Relaxed structures: P63/mmc Er(0001) on Fm-3m LaMg3(110)

15 cells of Er(0001) on 4 of LaMg3(110), with [11-20] along [1-10]; the film is strained by −1.3% and −3.3% in the plane and +2.1% along its normal. The learned potential PET-MAD placed the film on the substrate, for up to three pairs of terminations. DFT then relaxed up to 6 Å on each side of the interface, with the rest of the substrate held and the rest of the film rigid, and the same atoms of each slab alone.

The interface (Er75La20Mg60), relaxed in r2SCAN+rVV10:
155
Lattice="-10.5636 0 0 -5.2818 -14.9391 0 0 0 38.4" pbc="T T F"
Mg -13.213 -12.986 6.597
Mg -7.931 -12.986 6.597
Mg -13.212 -9.426 6.593
Mg -7.93 -9.426 6.593
Mg -7.931 -5.517 6.597
Mg -2.649 -5.517 6.597
Mg -7.93 -1.957 6.593
Mg -2.648 -1.957 6.593
La -10.573 -7.473 6.75
La -5.291 -7.473 6.75
La -5.291 -0.003 6.75
La -0.009 -0.003 6.75
Mg -10.569 -11.207 6.931
Mg -5.287 -11.207 6.931
Mg -10.569 -3.737 6.931
Mg -5.287 -3.737 6.931
La -13.207 -11.202 9.28
La -7.925 -11.202 9.28
Mg -7.925 -7.473 9.294
Mg -2.643 -7.473 9.294
La -7.925 -3.732 9.28
La -2.643 -3.732 9.28
Mg -7.925 -0.004 9.294
Mg -2.643 -0.004 9.294
Mg -10.565 -13.093 9.367
Mg -5.283 -13.093 9.367
Mg -10.565 -9.317 9.367
Mg -5.283 -9.317 9.367
Mg -10.565 -5.623 9.367
Mg -5.283 -5.623 9.367
Mg -10.565 -1.847 9.367
Mg -5.283 -1.847 9.367
Mg -13.204 -13.072 11.941
Mg -7.923 -13.072 11.941
Mg -10.564 -11.204 11.941
Mg -5.282 -11.204 11.941
Mg -13.204 -9.337 11.941
Mg -7.923 -9.337 11.941
La -10.564 -7.47 11.941
La -5.282 -7.47 11.941
Mg -7.923 -5.602 11.941
Mg -2.641 -5.602 11.941
Mg -10.564 -3.735 11.941
Mg -5.282 -3.735 11.941
Mg -7.923 -1.867 11.941
Mg -2.641 -1.867 11.941
La -5.282 0 11.941
La 0 0 11.941
Mg -10.568 -9.29 14.532
Mg -5.275 -5.65 14.531
Mg -10.559 -13.129 14.646
Mg -5.277 -13.082 14.574
La -13.203 -11.194 14.565
La -7.925 -11.191 14.572
La -7.92 -3.744 14.563
La -2.641 -3.748 14.565
Mg -10.569 -1.853 14.581
Mg -5.285 -1.814 14.618
Mg -7.92 -0.001 14.633
Mg -2.644 -0.001 14.611
Mg -5.288 -9.297 14.681
Mg -7.925 -7.465 14.687
Mg -2.643 -7.468 14.686
Mg -10.559 -5.633 14.659
Mg -10.546 -11.048 17.036
Mg -5.261 -3.862 17.003
Mg -5.315 -11.319 17.18
Mg -10.595 -3.626 17.188
La -15.823 -14.927 17.25
Mg -8.027 -13.069 17.303
Mg -13.122 -12.982 17.332
La -10.575 -7.544 17.301
La -5.294 -7.354 17.328
Mg -7.869 -1.982 17.344
Mg -2.704 -1.889 17.31
La -5.327 -0.036 17.381
Mg -13.394 -9.589 17.451
Mg -7.763 -9.559 17.466
Mg -8.087 -5.311 17.481
Mg -2.507 -5.345 17.481
Er -10.678 -12.043 20.075
Er -14.206 -11.947 20.116
Er -7.147 -11.917 20.095
Er -1.899 -3.086 20.124
Er -5.406 -3.006 20.082
Er -5.37 -9.112 20.238
Er -8.899 -3.053 20.16
Er -7.304 -0.003 20.156
Er -3.488 -0.009 20.185
Er -8.996 -8.953 20.331
Er -12.336 -8.938 20.336
Er -10.658 -5.934 20.253
Er -7.117 -6.141 20.372
Er -3.652 -6.123 20.36
Er -0.128 -0.05 20.509
Er -12.45 -12.944 22.937
Er -8.892 -12.946 22.932
Er -5.398 -0.96 22.927
Er -5.398 -12.912 22.992
Er -10.669 -10.018 23.019
Er -3.605 -9.953 23.003
Er -7.167 -9.949 22.997
Er -12.395 -6.964 23.047
Er -7.142 -3.974 22.963
Er -3.651 -3.97 22.954
Er -10.678 -3.941 22.962
Er -8.892 -0.993 23.04
Er -1.898 -1.011 23.036
Er -8.948 -6.97 23.051
Er -5.384 -7.01 23.093
Er -14.195 -11.966 25.78
Er -10.674 -11.966 25.78
Er -7.152 -11.966 25.78
Er -12.434 -8.978 25.78
Er -8.913 -8.978 25.78
Er -5.392 -8.978 25.78
Er -10.674 -5.99 25.78
Er -7.153 -5.99 25.78
Er -3.631 -5.99 25.78
Er -8.913 -3.002 25.78
Er -5.392 -3.002 25.78
Er -1.871 -3.002 25.78
Er -7.153 -0.014 25.78
Er -3.631 -0.014 25.78
Er -0.11 -0.014 25.78
Er -12.435 -12.943 28.727
Er -8.914 -12.943 28.727
Er -5.392 -12.943 28.727
Er -10.674 -9.955 28.727
Er -7.153 -9.955 28.727
Er -3.632 -9.955 28.727
Er -12.435 -6.967 28.727
Er -8.914 -6.967 28.727
Er -5.393 -6.967 28.727
Er -10.674 -3.979 28.727
Er -7.153 -3.979 28.727
Er -3.632 -3.979 28.727
Er -8.914 -0.991 28.727
Er -5.393 -0.991 28.727
Er -1.871 -0.991 28.727
Er -14.198 -11.99 31.553
Er -10.677 -11.99 31.553
Er -7.155 -11.99 31.553
Er -12.437 -9.002 31.553
Er -8.916 -9.002 31.553
Er -5.395 -9.002 31.553
Er -10.677 -6.015 31.553
Er -7.155 -6.015 31.553
Er -3.634 -6.015 31.553
Er -8.916 -3.027 31.553
Er -5.395 -3.027 31.553
Er -1.873 -3.027 31.553
Er -7.155 -0.039 31.553
Er -3.634 -0.039 31.553
Er -0.113 -0.039 31.553

The strained slab of P63/mmc Er(0001) alone (Er75), relaxed in r2SCAN+rVV10:
75
Lattice="-10.5636 0 0 -5.2818 -14.9391 0 0 0 25.6" pbc="T T F"
Er -14.197 -11.965 7.236
Er -10.675 -11.965 7.236
Er -7.154 -11.965 7.236
Er -12.436 -8.977 7.236
Er -8.915 -8.977 7.236
Er -5.394 -8.977 7.236
Er -10.675 -5.989 7.236
Er -7.154 -5.989 7.236
Er -3.633 -5.989 7.236
Er -8.915 -3.002 7.236
Er -5.394 -3.002 7.236
Er -1.872 -3.002 7.236
Er -7.154 -0.014 7.236
Er -3.633 -0.014 7.236
Er -0.112 -0.014 7.236
Er -12.435 -12.938 9.993
Er -8.914 -12.938 9.993
Er -5.393 -12.938 9.993
Er -10.675 -9.95 9.993
Er -7.154 -9.95 9.993
Er -3.632 -9.95 9.993
Er -12.435 -6.962 9.993
Er -8.914 -6.962 9.993
Er -5.393 -6.962 9.993
Er -10.675 -3.975 9.993
Er -7.154 -3.975 9.993
Er -3.632 -3.975 9.993
Er -8.914 -0.987 9.993
Er -5.393 -0.987 9.993
Er -1.872 -0.987 9.993
Er -14.196 -11.96 12.802
Er -10.674 -11.96 12.802
Er -7.153 -11.96 12.802
Er -12.435 -8.973 12.802
Er -8.914 -8.973 12.802
Er -5.393 -8.973 12.802
Er -10.674 -5.985 12.802
Er -7.153 -5.985 12.802
Er -3.632 -5.985 12.802
Er -8.914 -2.997 12.802
Er -5.393 -2.997 12.802
Er -1.871 -2.997 12.802
Er -7.153 -0.009 12.802
Er -3.632 -0.009 12.802
Er -0.111 -0.009 12.802
Er -12.435 -12.937 15.749
Er -8.914 -12.937 15.749
Er -5.393 -12.937 15.749
Er -10.675 -9.95 15.749
Er -7.154 -9.95 15.749
Er -3.633 -9.95 15.749
Er -12.435 -6.962 15.749
Er -8.914 -6.962 15.749
Er -5.393 -6.962 15.749
Er -10.675 -3.974 15.749
Er -7.154 -3.974 15.749
Er -3.633 -3.974 15.749
Er -8.914 -0.986 15.749
Er -5.393 -0.986 15.749
Er -1.872 -0.986 15.749
Er -14.198 -11.985 18.576
Er -10.677 -11.985 18.576
Er -7.156 -11.985 18.576
Er -12.438 -8.997 18.576
Er -8.917 -8.997 18.576
Er -5.395 -8.997 18.576
Er -10.677 -6.009 18.576
Er -7.156 -6.009 18.576
Er -3.635 -6.009 18.576
Er -8.917 -3.021 18.576
Er -5.395 -3.021 18.576
Er -1.874 -3.021 18.576
Er -7.156 -0.033 18.576
Er -3.635 -0.033 18.576
Er -0.114 -0.033 18.576
